Relaxed surfaces of KBa7Sc4Nb4O24 (P-43m)

Miller indices refer to the conventional cell with roughly a = 8.2 Å. A slab's termination, or an adsorbate's site, needn't be the most stable one. Unless it was free, the lattice is the bulk crystal's, which may come from another functional.

A (100) slab (14 Ba, 2 K, 8 Nb, 48 O and 8 Sc atoms), relaxed in PBEsol with the first 40 atoms held:
80
Lattice="8.1834 0 0 0 8.1834 0 0 0 30.1951" pbc="T T F"
O 2.075 0.058 11.979
Nb 2.03 2.03 12.024
Sc 6.141 2.042 12.012
O 0.058 2.075 11.979
O 4.041 2.051 12.003
O 2.051 4.041 12.003
O 6.133 4.143 12.003
Sc 2.042 6.141 12.012
O 4.143 6.133 12.003
O 8.125 6.109 11.979
Nb 6.154 6.154 12.024
O 6.109 8.125 11.979
O 2.075 2.075 13.996
O 6.109 6.109 13.996
K 0 0 14.054
Ba 4.092 0 14.054
O 6.109 2.075 14.112
Ba 0 4.092 14.054
Ba 4.092 4.092 14.054
O 2.075 6.109 14.112
O 6.109 0.058 16.129
Sc 2.042 2.042 16.096
Nb 6.154 2.03 16.083
O 4.143 2.051 16.104
O 8.125 2.075 16.129
O 6.133 4.041 16.104
O 2.051 4.143 16.104
O 0.058 6.109 16.129
O 4.041 6.133 16.104
Sc 6.141 6.141 16.096
Nb 2.03 6.154 16.083
O 2.075 8.125 16.129
Ba 0 0 18.145
Ba 4.092 0 18.145
O 6.133 2.051 18.094
Ba 0 4.092 18.145
Ba 4.092 4.092 18.145
O 2.051 6.133 18.094
O 2.051 2.051 18.196
O 6.133 6.133 18.196
O 6.14 0.08 7.912
O 4.174 2.044 7.906
O 8.104 2.043 7.912
O 6.139 4.009 7.906
O 2.044 4.174 7.906
O 0.08 6.14 7.912
O 4.009 6.139 7.906
O 2.043 8.104 7.912
Sc 2.047 2.047 7.971
Nb 6.137 2.046 8.046
Nb 2.046 6.137 8.046
Sc 6.136 6.136 7.971
Ba 0 0 9.933
Ba 4.092 0 9.932
O 6.137 2.046 9.912
O 2.052 2.052 9.948
Ba 0 4.092 9.932
Ba 4.092 4.092 9.949
O 2.046 6.137 9.912
O 6.132 6.132 9.948
O 2.085 0.054 20.216
O 4.038 2.044 20.174
Sc 6.136 2.047 20.245
O 0.054 2.085 20.216
O 2.044 4.038 20.174
O 6.14 4.146 20.174
Sc 2.047 6.136 20.245
O 4.146 6.14 20.174
O 8.129 6.098 20.216
O 6.098 8.129 20.216
Nb 2.028 2.028 20.254
Nb 6.155 6.155 20.254
Ba 4.092 0 22.098
Ba 0 4.092 22.098
Ba 4.092 4.092 22.113
K 0 0 22.171
O 2.123 2.123 22.175
O 6.061 6.061 22.175
O 6.004 2.179 22.266
O 2.179 6.004 22.266

A (100) slab (14 Ba, 2 K, 8 Nb, 48 O and 8 Sc atoms), relaxed in PBEsol with the first 40 atoms held:
80
Lattice="8.1834 0 0 0 8.1834 0 0 0 30.2012" pbc="T T F"
K 0 0 12.043
Ba 4.092 0 12.043
O 2.075 2.075 11.985
Ba 0 4.092 12.043
Ba 4.092 4.092 12.043
O 6.109 6.109 11.985
O 6.109 2.075 12.101
O 2.075 6.109 12.101
O 6.109 0.058 14.118
Sc 2.042 2.042 14.085
Nb 6.154 2.03 14.073
O 4.143 2.051 14.094
O 8.125 2.075 14.118
O 6.133 4.041 14.094
O 2.051 4.143 14.094
O 0.058 6.109 14.118
O 4.041 6.133 14.094
Sc 6.141 6.141 14.085
Nb 2.03 6.154 14.073
O 2.075 8.125 14.118
Ba 0 0 16.135
Ba 4.092 0 16.135
O 6.133 2.051 16.083
Ba 0 4.092 16.135
Ba 4.092 4.092 16.135
O 2.051 6.133 16.083
O 2.051 2.051 16.186
O 6.133 6.133 16.186
O 2.075 0.058 18.151
Nb 2.03 2.03 18.196
Sc 6.141 2.042 18.184
O 0.058 2.075 18.151
O 4.041 2.051 18.176
O 2.051 4.041 18.176
O 6.133 4.143 18.176
Sc 2.042 6.141 18.184
O 4.143 6.133 18.176
O 8.125 6.109 18.151
Nb 6.154 6.154 18.196
O 6.109 8.125 18.151
O 6.15 2.034 7.915
O 2.034 6.15 7.915
O 2.056 2.056 8.005
O 6.127 6.127 8.005
Ba 0 0 8.114
Ba 4.092 0 8.086
Ba 0 4.092 8.086
Ba 4.092 4.092 8.106
O 2.078 0.059 9.948
O 0.059 2.078 9.948
O 8.125 6.106 9.948
O 6.106 8.125 9.948
Nb 2.034 2.034 9.98
Sc 6.144 2.04 9.953
O 4.043 2.052 9.965
O 2.052 4.043 9.965
O 6.131 4.14 9.965
Sc 2.04 6.144 9.953
O 4.14 6.131 9.965
Nb 6.149 6.149 9.98
K 0 0 20.25
O 2.068 2.068 20.227
O 6.115 6.115 20.227
Ba 4.092 0 20.257
O 6.131 2.052 20.277
Ba 0 4.092 20.257
Ba 4.092 4.092 20.261
O 2.052 6.131 20.277
Nb 6.162 2.021 22.134
Nb 2.021 6.162 22.134
Sc 2.042 2.042 22.214
Sc 6.141 6.141 22.214
O 6.096 0.086 22.329
O 4.169 2.059 22.28
O 8.098 2.087 22.329
O 6.124 4.014 22.28
O 2.059 4.169 22.28
O 0.086 6.096 22.329
O 4.014 6.124 22.28
O 2.087 8.098 22.329

A (310) slab (28 Ba, 4 K, 16 Nb, 96 O and 16 Sc atoms), relaxed in PBEsol with the first 72 atoms held:
160
Lattice="8.1834 0 0 0 25.8783 0 0 0 26.1491" pbc="T T F"
Sc 2.042 1.296 11.118
O 4.143 1.291 11.129
Nb 6.154 1.304 11.103
Ba 0 7.763 11.123
Ba 4.092 7.763 11.123
Sc 2.042 14.231 11.128
O 4.143 14.236 11.117
Nb 6.154 14.223 11.144
O 8.125 14.251 11.086
K 0 20.703 11.123
Ba 4.092 20.703 11.123
O 8.125 1.276 11.16
O 2.051 5.811 11.72
O 6.109 12.338 11.724
O 2.075 18.716 11.724
O 6.133 5.843 11.817
O 2.075 12.228 11.761
O 6.109 18.753 11.834
O 2.051 25.184 11.791
O 6.133 25.281 11.759
Ba 0 3.882 12.417
Ba 4.092 3.882 12.417
O 0.058 10.315 12.399
O 4.041 10.345 12.414
Nb 2.03 10.372 12.427
Sc 6.141 10.356 12.42
Ba 0 16.821 12.417
Ba 4.092 16.821 12.417
O 0.058 23.327 12.436
Nb 2.03 23.27 12.407
O 4.041 23.297 12.42
Sc 6.141 23.286 12.415
O 6.133 1.92 13.017
O 2.051 8.457 13.043
O 6.109 14.889 13
O 2.051 1.952 13.114
O 6.133 8.36 13.076
O 2.075 14.926 13.11
O 6.109 21.304 13.11
O 2.075 21.414 13.073
Ba 0 0 13.711
Ba 4.092 0 13.711
Sc 2.042 6.467 13.716
O 4.143 6.473 13.705
Nb 6.154 6.459 13.731
O 8.125 6.488 13.674
K 0 12.939 13.711
Ba 4.092 12.939 13.711
Sc 2.042 19.411 13.706
O 4.143 19.406 13.717
Nb 6.154 19.419 13.691
O 8.125 19.39 13.748
O 2.075 4.464 14.349
O 6.109 4.575 14.312
O 2.075 10.952 14.312
O 6.133 17.518 14.347
O 2.051 23.926 14.308
O 6.109 10.989 14.422
O 2.051 17.421 14.379
O 6.133 23.958 14.405
O 0.058 2.551 14.987
Nb 2.03 2.608 15.015
O 4.041 2.582 15.002
Sc 6.141 2.593 15.007
Ba 0 9.057 15.005
Ba 4.092 9.057 15.005
Nb 2.03 15.507 14.995
O 4.041 15.533 15.008
Sc 6.141 15.522 15.003
O 0.058 15.564 15.023
Ba 0 21.997 15.005
Ba 4.092 21.997 15.005
O 6.146 9.51 6.874
O 5.827 22.718 7.073
O 2.094 4.237 8.079
O 2.061 17.118 8.124
Nb 6.142 8.943 8.549
O 8.177 22.233 8.484
K 0.101 2.506 8.629
O 0.011 9.258 8.644
O 4.093 9.253 8.641
Nb 6.249 21.911 8.624
Ba 3.926 2.512 8.71
Sc 2.051 8.876 8.71
Ba 0.122 15.457 8.714
Ba 3.983 15.467 8.741
Sc 2.033 21.803 8.726
O 4.017 22.165 8.703
O 6.144 7.126 9.095
O 6.097 20.074 9.067
O 2.153 0.618 9.203
O 2.045 13.694 9.153
O 6.098 0.588 9.305
O 2.058 7.085 9.31
O 6.126 13.59 9.27
O 2.057 19.993 9.285
Nb 2.001 5.116 9.678
Nb 2.03 18.09 9.715
O 4.074 5.09 9.849
O 0.025 17.955 9.819
O 4.073 18.004 9.844
O 0.035 5.134 9.885
Sc 6.123 5.226 9.94
Ba 4.118 11.725 9.888
Ba 8.162 11.722 9.909
Sc 6.149 18.2 9.941
Ba 0.007 24.729 9.87
Ba 4.108 24.669 9.852
O 6.144 9.915 10.302
O 6.132 16.131 10.333
O 6.142 22.839 10.309
O 6.107 3.188 10.372
O 2.052 9.765 10.486
O 2.018 22.719 10.484
O 2.089 3.3 10.581
O 2.048 16.216 10.591
O 6.141 0.577 15.533
O 6.148 7.099 15.624
O 6.115 13.537 15.556
O 6.131 19.991 15.642
O 2.043 0.67 15.768
O 2.076 6.974 15.794
O 2.058 13.653 15.831
O 2.043 19.852 15.822
Sc 2.039 11.586 16.181
Ba 0.028 18.038 16.237
Ba 4.064 18.035 16.215
Sc 2.045 24.527 16.182
K 0.016 5.108 16.284
Ba 4.053 5.102 16.264
O 8.153 11.729 16.341
O 4.106 11.765 16.287
O 4.123 24.677 16.299
O 8.155 24.674 16.289
Nb 6.146 11.687 16.411
Nb 6.143 24.625 16.428
O 6.118 9.75 16.832
O 2.062 16.206 16.843
O 6.141 22.676 16.816
O 2.114 3.151 16.868
O 6.067 3.031 16.992
O 2.091 9.697 17.029
O 6.14 16.055 16.98
O 2.041 22.636 17.031
Ba 4.182 1.352 17.409
Ba 8.047 1.413 17.412
Sc 6.128 7.947 17.424
Ba 4.213 14.307 17.41
Ba 8.057 14.283 17.385
Sc 6.136 20.875 17.416
O 4.148 7.559 17.467
O 0.014 7.674 17.546
Nb 1.973 7.857 17.528
O 4.095 20.514 17.484
O 8.172 20.513 17.476
Nb 2.048 20.819 17.582
O 6.122 12.636 18.017
O 6.151 25.572 18.022
O 2.219 7.093 19.127
O 2.035 20.261 19.256

A (210) slab (21 Ba, 3 K, 12 Nb, 72 O and 12 Sc atoms), relaxed in PBEsol with the first 48 atoms held:
120
Lattice="8.1834 0 0 0 18.2987 0 0 0 26.7794" pbc="T T F"
O 6.109 13.763 11.508
Ba 0 0 11.56
Ba 4.092 0 11.56
O 6.109 4.536 11.612
O 2.075 4.64 11.56
Ba 0 9.149 11.56
Ba 4.092 9.149 11.56
O 2.075 13.659 11.56
O 2.051 7.301 12.427
O 6.109 16.469 12.41
Sc 2.042 2.747 12.47
O 4.143 2.743 12.481
O 8.125 2.732 12.514
Nb 6.154 2.752 12.453
O 6.133 7.347 12.518
O 0.058 11.855 12.462
Nb 2.03 11.916 12.482
O 4.041 11.888 12.473
Sc 6.141 11.899 12.476
O 2.075 16.521 12.514
O 2.051 0.871 13.417
O 6.133 0.963 13.371
Ba 0 5.49 13.39
Ba 4.092 5.49 13.39
O 6.133 10.016 13.408
O 2.051 10.108 13.362
K 0 14.639 13.39
Ba 4.092 14.639 13.39
O 6.133 3.633 14.261
Sc 2.042 8.233 14.31
O 4.143 8.237 14.298
Nb 6.154 8.227 14.326
O 8.125 8.247 14.266
O 2.075 12.757 14.266
O 0.058 17.423 14.318
Nb 2.03 17.362 14.297
O 4.041 17.39 14.307
Sc 6.141 17.379 14.303
O 2.051 3.678 14.353
O 6.109 12.809 14.37
Ba 0 1.83 15.22
Ba 4.092 1.83 15.22
O 2.075 6.34 15.219
O 6.109 6.443 15.168
Ba 0 10.979 15.22
Ba 4.092 10.979 15.22
O 2.075 15.619 15.22
O 6.109 15.515 15.272
O 2.064 2.515 7.845
O 6.306 11.738 7.974
Ba 8.084 7.04 8.13
Ba 0.082 16.293 8.122
O 0.023 0.723 8.545
O 0.017 9.889 8.559
O 4.13 10.16 8.711
O 4.085 0.985 8.796
Nb 2.075 1.048 8.891
O 6.257 5.362 8.855
O 1.929 5.587 8.905
Nb 6.082 10.183 8.891
O 1.828 14.448 8.88
O 6.326 14.71 8.928
Sc 6.142 0.803 8.995
Sc 2.037 9.925 8.979
Ba 4.035 3.944 9.35
O 6.233 8.262 9.501
Ba 4.105 13.071 9.467
O 1.991 17.391 9.495
K 0.044 3.696 9.678
Ba 8.131 12.878 9.731
O 2.009 8.234 9.801
O 6.198 17.374 9.758
O 1.982 1.767 10.602
O 6.191 1.844 10.631
Nb 2.065 6.339 10.623
Sc 6.102 6.376 10.574
O 6.184 10.89 10.612
O 2.014 11.039 10.574
Sc 2.066 15.544 10.572
Nb 6.117 15.517 10.643
O 4.027 6.392 10.687
O 0.042 6.502 10.691
O 4.156 15.525 10.663
O 8.146 15.655 10.673
O 4.052 4.471 16.047
O 0.056 4.556 16.101
O 6.078 9.144 16.146
O 4.13 13.644 16.084
O 8.132 13.746 16.141
Nb 6.204 13.765 16.128
O 6.103 0.073 16.166
Nb 1.971 4.645 16.162
Sc 6.159 4.614 16.233
O 2.111 9.239 16.175
Sc 2.032 13.743 16.208
O 2.082 18.24 16.194
O 2.092 2.75 16.995
O 6.116 11.912 17.007
Ba 4.022 7.274 17.093
Ba 4.151 16.404 17.069
O 6.051 2.692 17.274
O 2.163 11.869 17.281
Ba 8.181 16.207 17.318
Sc 2.054 1.037 17.79
K 0.054 6.956 17.761
Sc 6.149 10.188 17.786
O 5.949 14.566 17.842
Nb 6.207 0.778 17.885
O 2.311 5.389 17.857
O 5.743 5.57 17.938
Nb 1.961 9.955 17.886
O 2.261 14.822 17.904
O 8.161 0.801 18.063
O 0.044 10.006 18.087
O 4.073 1.038 18.21
O 4.163 10.262 18.208
Ba 4.048 12.978 18.645
Ba 4.144 3.776 18.669
O 6.005 17.522 18.81
O 2.314 8.499 18.9

A (211) slab (28 Ba, 4 K, 16 Nb, 96 O and 16 Sc atoms), relaxed in PBEsol with the first 49 atoms held:
160
Lattice="11.5731 0 0 0 14.1741 0 0 0 29.1665" pbc="T T F"
O 1.426 9.483 12.84
O 10.147 9.483 12.84
O 1.479 2.333 12.926
O 10.094 2.333 12.926
O 4.278 2.362 12.935
O 7.295 2.362 12.935
O 4.38 9.473 12.877
O 7.194 9.473 12.877
Nb 2.916 1.172 13.722
Nb 8.657 1.172 13.722
Ba 2.893 4.725 13.735
Ba 8.68 4.725 13.735
Sc 2.888 8.27 13.738
Sc 8.685 8.27 13.738
O 5.787 11.745 13.711
O 0 11.812 13.664
Ba 2.893 11.812 13.735
Ba 8.68 11.812 13.735
O 0 4.749 13.78
O 5.787 4.76 13.772
O 1.479 0.035 14.551
O 4.278 0.033 14.582
O 7.295 0.033 14.582
O 10.094 0.035 14.551
O 1.426 7.02 14.582
O 10.147 7.02 14.582
O 4.38 7.058 14.585
O 7.194 7.058 14.585
O 2.886 2.333 15.363
O 8.687 2.333 15.363
Ba 0 2.362 15.405
Ba 5.787 2.362 15.405
Nb 0 5.934 15.405
Nb 5.787 5.897 15.431
K 0 9.449 15.405
Ba 5.787 9.449 15.405
Sc 0 12.986 15.405
Sc 5.787 12.995 15.399
O 2.934 9.483 15.453
O 8.639 9.483 15.453
O 1.407 4.749 16.218
O 10.166 4.749 16.218
O 4.36 4.758 16.181
O 7.213 4.758 16.181
O 1.508 11.812 16.276
O 4.307 11.782 16.267
O 7.266 11.782 16.267
O 10.065 11.812 16.276
O 5.787 7.087 17.004
O 11.569 2.033 7.424
O 5.737 9.44 7.547
O 5.777 2.173 7.553
K 0.004 4.523 8.585
Ba 5.613 11.57 8.585
Ba 5.788 4.587 8.733
Nb 11.566 1.114 8.936
Sc 5.78 8.166 8.905
O 2.853 11.485 8.918
O 8.967 11.469 8.925
Ba 11.558 11.826 8.887
Nb 5.779 1.075 8.972
O 3.013 4.514 8.962
O 8.541 4.518 8.964
Sc 11.571 8.041 8.966
O 7.243 14.138 9.246
O 10.103 0.019 9.328
O 4.259 0.058 9.29
O 1.423 14.143 9.318
O 1.482 7.04 9.494
O 4.279 6.987 9.49
O 7.306 7.012 9.488
O 10.101 7.026 9.496
O 11.572 9.509 10.206
Sc 8.644 12.863 10.233
O 0.009 2.368 10.328
O 5.812 2.371 10.329
Nb 2.911 5.794 10.304
Nb 8.658 5.799 10.306
Sc 2.909 12.88 10.267
O 5.761 9.472 10.407
Ba 2.887 2.383 10.547
Ba 8.689 2.383 10.549
Ba 2.916 9.416 10.495
Ba 8.638 9.422 10.476
O 7.204 11.732 11.226
O 1.491 4.763 11.258
O 4.338 4.756 11.252
O 7.226 4.774 11.257
O 10.072 4.753 11.256
O 1.359 11.793 11.251
O 4.381 11.773 11.263
O 10.223 11.818 11.278
O 2.894 7.06 12.004
O 8.687 7.063 12.004
O 2.826 0.069 12.082
O 8.733 0.07 12.08
Sc 0 3.598 12.108
Sc 5.787 3.579 12.148
Ba 5.785 7.062 12.132
Nb 5.786 10.684 12.092
Ba 11.571 7.013 12.152
Nb 11.568 10.66 12.153
K 5.791 14.117 12.193
Ba 11.567 14.162 12.209
Ba 2.899 7.152 16.948
Ba 8.677 7.162 16.948
Ba 2.894 0.041 17.041
Ba 8.675 0.039 17.042
Sc 2.906 3.501 17.018
Sc 8.662 3.498 17.011
O 5.794 0.024 17.115
O 11.56 0.043 17.13
O 11.571 6.983 17.072
Nb 2.874 10.603 17.052
Nb 8.698 10.606 17.05
O 1.429 2.34 17.893
O 4.322 2.287 17.904
O 7.248 2.301 17.917
O 1.546 9.425 17.889
O 4.292 9.481 17.873
O 7.293 9.46 17.862
O 10.039 9.46 17.912
O 10.128 2.372 17.954
K 5.783 4.716 18.636
Ba 11.565 4.69 18.611
O 2.878 11.772 18.744
O 8.673 11.788 18.737
Ba 11.569 11.827 18.674
Ba 5.779 11.856 18.672
O 2.87 4.729 18.801
O 8.669 4.774 18.796
Nb 0.008 1.258 18.873
Nb 5.78 1.281 18.851
Sc 5.772 8.384 18.87
Sc 11.57 8.367 18.865
O 1.404 0.091 19.644
O 4.391 0.071 19.634
O 7.19 0.098 19.655
O 10.159 0.125 19.668
O 1.373 6.996 19.838
O 7.251 7.143 19.836
O 10.078 7.082 19.779
O 4.312 7.156 19.825
O 5.764 2.507 20.23
O 0.078 2.561 20.201
Nb 2.903 5.993 20.178
Nb 8.639 5.979 20.188
O 0.1 9.764 20.197
O 5.874 9.801 20.197
Sc 2.899 13.086 20.244
Sc 8.676 13.091 20.245
Ba 2.944 2.505 20.408
Ba 8.619 2.465 20.399
Ba 8.622 9.649 20.522
Ba 2.83 9.651 20.547
O 2.942 4.887 21.591
O 2.908 11.81 21.605
O 8.693 11.808 21.599
O 7.956 4.79 21.654
O 9.436 4.841 21.652
